Relaxed surfaces of As2Te2Se (R-3m)

Miller indices refer to the conventional cell with roughly a = 4.0 Å, c = 31.2 Å. A slab's termination, or an adsorbate's site, needn't be the most stable one. Unless it was free, the lattice is the bulk crystal's, which may come from another functional.

A (0001) slab (4 As, 2 Se and 4 Te atoms), relaxed in r2SCAN+rVV10:
10
Lattice="3.8876 0 0 -1.9438 3.3668 0 0 0 30.1578" pbc="T T F"
Te 0 0 6.742
As 1.944 1.122 8.378
Se 0 2.245 10.071
As 0 0 11.757
Te 1.944 1.122 13.403
Te 0 2.245 16.755
As 0 0 18.4
Se 1.944 1.122 20.086
As 0 2.245 21.78
Te 0 0 23.416

A (0001) slab (6 As, 3 Se and 6 Te atoms), relaxed in r2SCAN+rVV10 with the first 5 atoms held:
15
Lattice="3.8876 0 0 -1.9438 3.3668 0 0 0 39.5775" pbc="T T F"
Te 0 2.245 16.55
As 0 0 18.153
Se 1.944 1.122 19.789
As 0 2.245 21.424
Te 0 0 23.028
Te 0 0 6.524
As 1.944 1.122 8.159
Se 0 2.245 9.854
As 0 0 11.539
Te 1.944 1.122 13.184
Te 1.944 1.122 26.393
As 0 2.245 28.038
Se 0 0 29.724
As 1.944 1.122 31.418
Te 0 2.245 33.054

A (0001) slab with N added as an adsorbate (6 As, 1 N, 3 Se and 6 Te atoms, net moment 0.1 μB), relaxed in RPBE with the first 9 atoms held:
16
Lattice="0 6.7336 0 -5.8314 3.3668 0 0 0 20.8746" pbc="T T F"
Te 0 0 5.762
Te -1.944 3.367 5.762
Te -3.888 6.734 5.762
As -1.944 1.122 7.44
As -3.888 4.489 7.44
As 0 4.489 7.44
Se -3.888 2.245 9.187
Se 0 2.245 9.187
Se -1.944 5.611 9.187
As -3.888 6.734 10.216
As -0.103 0.302 14.517
As -2.361 3.853 14.84
Te -5.582 7.675 14.995
Te -2.246 7.926 15.804
N -2.857 4.775 16.351
Te -4.843 4.804 16.631

A (0001) slab with N added as an adsorbate (6 As, 1 N, 3 Se and 6 Te atoms, net moment 1 μB), relaxed in RPBE with the first 9 atoms held:
16
Lattice="0 6.7336 0 -5.8314 3.3668 0 0 0 20.8746" pbc="T T F"
Te 0 0 5.762
Te -1.944 3.367 5.762
Te -3.888 6.734 5.762
As -1.944 1.122 7.44
As -3.888 4.489 7.44
As 0 4.489 7.44
Se -3.888 2.245 9.187
Se 0 2.245 9.187
Se -1.944 5.611 9.187
As -5.673 3.716 10.877
As -3.63 6.97 11.003
As -1.836 3.571 11.085
Te -1.745 1.307 12.688
Te -3.971 4.759 12.814
Te -5.698 7.753 12.858
N -5.431 5.962 13.77

A (0001) slab (6 As, 3 Se and 6 Te atoms), relaxed in RPBE with the first 9 atoms held:
15
Lattice="0 6.7336 0 -5.8314 3.3668 0 0 0 20.8746" pbc="T T F"
Te 0 0 5.762
Te -1.944 3.367 5.762
Te -3.888 6.734 5.762
As -1.944 1.122 7.44
As -3.888 4.489 7.44
As 0 4.489 7.44
Se -3.888 2.245 9.187
Se 0 2.245 9.187
Se -1.944 5.611 9.187
As -1.946 3.365 10.944
As -3.89 6.732 10.942
As -0.002 6.733 10.941
Te -3.888 4.488 12.616
Te -0.001 4.488 12.616
Te -1.944 7.855 12.616

A (0001) slab with C added as an adsorbate (6 As, 1 C, 3 Se and 6 Te atoms), relaxed in RPBE with the first 9 atoms held:
16
Lattice="0 6.7336 0 -5.8314 3.3668 0 0 0 20.8746" pbc="T T F"
Te 0 0 5.762
Te -1.944 3.367 5.762
Te -3.888 6.734 5.762
As -1.944 1.122 7.44
As -3.888 4.489 7.44
As 0 4.489 7.44
Se -3.888 2.245 9.187
Se 0 2.245 9.187
Se -1.944 5.611 9.187
As -3.887 6.733 10.215
As -0.162 0.33 14.393
As -2.308 3.377 14.392
Te -5.763 7.83 14.634
Te -3.761 4.538 16.353
Te -1.891 7.761 16.351
C -3.346 6.452 16.884

A (0001) slab with C added as an adsorbate (6 As, 1 C, 3 Se and 6 Te atoms, net moment 2 μB), relaxed in RPBE with the first 9 atoms held:
16
Lattice="0 6.7336 0 -5.8314 3.3668 0 0 0 20.8746" pbc="T T F"
Te 0 0 5.762
Te -1.944 3.367 5.762
Te -3.888 6.734 5.762
As -1.944 1.122 7.44
As -3.888 4.489 7.44
As 0 4.489 7.44
Se -3.888 2.245 9.187
Se 0 2.245 9.187
Se -1.944 5.611 9.187
As 0 0.284 10.835
As -2.024 3.555 10.979
As -3.812 6.922 10.979
Te -0.003 4.458 12.729
Te -1.795 1.351 12.755
Te -4.038 4.717 12.759
C -0.002 2.466 13.529

A (0001) slab with C added as an adsorbate (6 As, 1 C, 3 Se and 6 Te atoms), relaxed in RPBE with the first 9 atoms held:
16
Lattice="0 6.7336 0 -5.8314 3.3668 0 0 0 20.8746" pbc="T T F"
Te 0 0 5.762
Te -1.944 3.367 5.762
Te -3.888 6.734 5.762
As -1.944 1.122 7.44
As -3.888 4.489 7.44
As 0 4.489 7.44
Se -3.888 2.245 9.187
Se 0 2.245 9.187
Se -1.944 5.611 9.187
As -1.944 3.367 10.215
As -3.3 6.589 14.527
As -0.911 6.592 14.531
Te -3.9 4.813 16.392
Te -0.308 4.81 16.39
Te -2.106 1.69 16.494
C -2.104 3.762 16.513

A (0001) slab with O added as an adsorbate (6 As, 1 O, 3 Se and 6 Te atoms), relaxed in RPBE with the first 9 atoms held:
16
Lattice="0 6.7336 0 -5.8314 3.3668 0 0 0 20.8746" pbc="T T F"
Te 0 0 5.762
Te -1.944 3.367 5.762
Te -3.888 6.734 5.762
As -1.944 1.122 7.44
As -3.888 4.489 7.44
As 0 4.489 7.44
Se -3.888 2.245 9.187
Se 0 2.245 9.187
Se -1.944 5.611 9.187
As 0 0 10.214
As -2.069 3.268 14.572
As -3.76 6.636 14.572
Te -5.83 7.528 16.092
Te -3.78 4.527 16.163
Te -2.047 7.892 16.163
O -5.829 6.122 17.333

A (0001) slab with O added as an adsorbate (6 As, 1 O, 3 Se and 6 Te atoms), relaxed in RPBE with the first 9 atoms held:
16
Lattice="0 6.7336 0 -5.8314 3.3668 0 0 0 20.8746" pbc="T T F"
Te 0 0 5.762
Te -1.944 3.367 5.762
Te -3.888 6.734 5.762
As -1.944 1.122 7.44
As -3.888 4.489 7.44
As 0 4.489 7.44
Se -3.888 2.245 9.187
Se 0 2.245 9.187
Se -1.944 5.611 9.187
As -0.619 0.358 10.658
O -4.896 2.827 10.71
As -2.45 3.675 14.622
As -4.409 7.015 14.623
Te -2.537 8.197 16.039
Te -0.509 4.639 16.107
Te -4.274 4.852 16.107

A (0001) slab with O added as an adsorbate (6 As, 1 O, 3 Se and 6 Te atoms), relaxed in RPBE with the first 9 atoms held:
16
Lattice="0 6.7336 0 -5.8314 3.3668 0 0 0 20.8746" pbc="T T F"
Te 0 0 5.762
Te -1.944 3.367 5.762
Te -3.888 6.734 5.762
As -1.944 1.122 7.44
As -3.888 4.489 7.44
As 0 4.489 7.44
Se -3.888 2.245 9.187
Se 0 2.245 9.187
Se -1.944 5.611 9.187
As -1.832 3.3 10.961
As -0.102 6.669 10.963
As -3.885 6.847 10.967
Te -3.889 4.481 12.537
Te 0 4.485 12.673
Te -1.943 7.851 12.672
O -3.932 4.488 14.389

A (0001) slab with O added as an adsorbate (6 As, 1 O, 3 Se and 6 Te atoms), relaxed in RPBE with the first 9 atoms held:
16
Lattice="0 6.7336 0 -5.8314 3.3668 0 0 0 20.8746" pbc="T T F"
Te 0 0 5.762
Te -1.944 3.367 5.762
Te -3.888 6.734 5.762
As -1.944 1.122 7.44
As -3.888 4.489 7.44
As 0 4.489 7.44
Se -3.888 2.245 9.187
Se 0 2.245 9.187
Se -1.944 5.611 9.187
As -3.888 6.947 10.605
As -0.023 0.097 11.253
As -1.923 3.464 11.257
Te -2.002 1.165 12.744
Te -5.773 7.9 12.745
Te -3.889 4.296 13.104
O -3.89 2.73 14.157

A (0001) slab with CO added as an adsorbate (6 As, 1 C, 1 O, 3 Se and 6 Te atoms), relaxed in RPBE with the first 9 atoms held:
17
Lattice="0 6.7336 0 -5.8314 3.3668 0 0 0 20.8746" pbc="T T F"
Te 0 0 5.762
Te -1.944 3.367 5.762
Te -3.888 6.734 5.762
As -1.944 1.122 7.44
As -3.888 4.489 7.44
As 0 4.489 7.44
Se -3.888 2.245 9.187
Se 0 2.245 9.187
Se -1.944 5.611 9.187
As 0 0.001 10.941
As -1.944 3.367 10.943
As -3.887 6.733 10.943
Te -1.944 1.122 12.617
Te -3.887 4.489 12.617
Te 0 4.49 12.616
C -5.772 5.558 17.093
O -5.748 6.643 17.442

A (0001) slab with H added as an adsorbate (6 As, 1 H, 3 Se and 6 Te atoms, net moment 0.5 μB), relaxed in RPBE with the first 9 atoms held:
16
Lattice="0 6.7336 0 -5.8314 3.3668 0 0 0 20.8746" pbc="T T F"
Te 0 0 5.762
Te -1.944 3.367 5.762
Te -3.888 6.734 5.762
As -1.944 1.122 7.44
As -3.888 4.489 7.44
As 0 4.489 7.44
Se -3.888 2.245 9.187
Se 0 2.245 9.187
Se -1.944 5.611 9.187
As -1.947 3.367 10.748
As -3.889 6.731 10.748
As -0.003 6.731 12.649
Te -0.001 3.976 12.781
Te -3.447 4.743 12.777
Te -2.389 8.111 12.781
H 0 0 14.185

A (0001) slab with H added as an adsorbate (6 As, 1 H, 3 Se and 6 Te atoms, net moment 1 μB), relaxed in RPBE with the first 9 atoms held:
16
Lattice="0 6.7336 0 -5.8314 3.3668 0 0 0 20.8746" pbc="T T F"
Te 0 0 5.762
Te -1.944 3.367 5.762
Te -3.888 6.734 5.762
As -1.944 1.122 7.44
As -3.888 4.489 7.44
As 0 4.489 7.44
Se -3.888 2.245 9.187
Se 0 2.245 9.187
Se -1.944 5.611 9.187
H -4.616 6.311 10.166
As -5.647 3.484 11.034
As -1.75 3.469 11.039
As -3.54 6.937 11.28
Te -3.704 4.569 12.698
Te -5.668 7.975 12.698
Te -1.425 1.416 12.98

A (0001) slab with H added as an adsorbate (6 As, 1 H, 3 Se and 6 Te atoms, net moment 0.5 μB), relaxed in RPBE with the first 9 atoms held:
16
Lattice="0 6.7336 0 -5.8314 3.3668 0 0 0 20.8746" pbc="T T F"
Te 0 0 5.762
Te -1.944 3.367 5.762
Te -3.888 6.734 5.762
As -1.944 1.122 7.44
As -3.888 4.489 7.44
As 0 4.489 7.44
Se -3.888 2.245 9.187
Se 0 2.245 9.187
Se -1.944 5.611 9.187
As -0.061 0.04 10.701
As -2.167 3.477 11.164
As -4.091 6.875 11.174
H -1.167 0.679 11.745
Te -4.079 4.595 12.695
Te -0.193 4.601 12.696
Te -2.532 1.465 13.066

A (0001) slab with H added as an adsorbate (6 As, 1 H, 3 Se and 6 Te atoms), relaxed in RPBE with the first 9 atoms held:
16
Lattice="0 6.7336 0 -5.8314 3.3668 0 0 0 20.8746" pbc="T T F"
Te 0 0 5.762
Te -1.944 3.367 5.762
Te -3.888 6.734 5.762
As -1.944 1.122 7.44
As -3.888 4.489 7.44
As 0 4.489 7.44
Se -3.888 2.245 9.187
Se 0 2.245 9.187
Se -1.944 5.611 9.187
As 0 0 10.215
As -1.213 2.229 14.578
As -4.231 5.738 14.814
Te -1.565 6.567 15.575
H -5.348 9.77 15.665
Te -3.637 3.461 16.014
Te -0.016 3.348 16.633

A (0001) slab with H added as an adsorbate (6 As, 1 H, 3 Se and 6 Te atoms, net moment 0.3 μB), relaxed in RPBE with the first 9 atoms held:
16
Lattice="0 6.7336 0 -5.8314 3.3668 0 0 0 20.8746" pbc="T T F"
Te 0 0 5.762
Te -1.944 3.367 5.762
Te -3.888 6.734 5.762
As -1.944 1.122 7.44
As -3.888 4.489 7.44
As 0 4.489 7.44
Se -3.888 2.245 9.187
Se 0 2.245 9.187
Se -1.944 5.611 9.187
As -0.104 6.676 10.895
As -1.937 3.337 10.971
As -3.912 6.758 10.97
Te -1.923 1.128 12.606
Te -5.818 7.874 12.606
Te -3.825 4.529 12.814
H -2.442 5.322 13.543

A (0001) slab (6 As, 3 Se and 6 Te atoms), relaxed in RPBE with the first 9 atoms held:
15
Lattice="0 6.7336 0 -5.8314 3.3668 0 0 0 20.8746" pbc="T T F"
Te 0 0 5.762
Te -1.944 3.367 5.762
Te -3.888 6.734 5.762
As -1.944 1.122 7.44
As -3.888 4.489 7.44
As 0 4.489 7.44
Se -3.888 2.245 9.187
Se 0 2.245 9.187
Se -1.944 5.611 9.187
As -1.944 3.367 10.729
As -3.888 6.733 10.729
Te -2.184 1.26 12.738
Te 0 4.212 12.738
Te -3.649 4.627 12.738
As 0 0 13.55
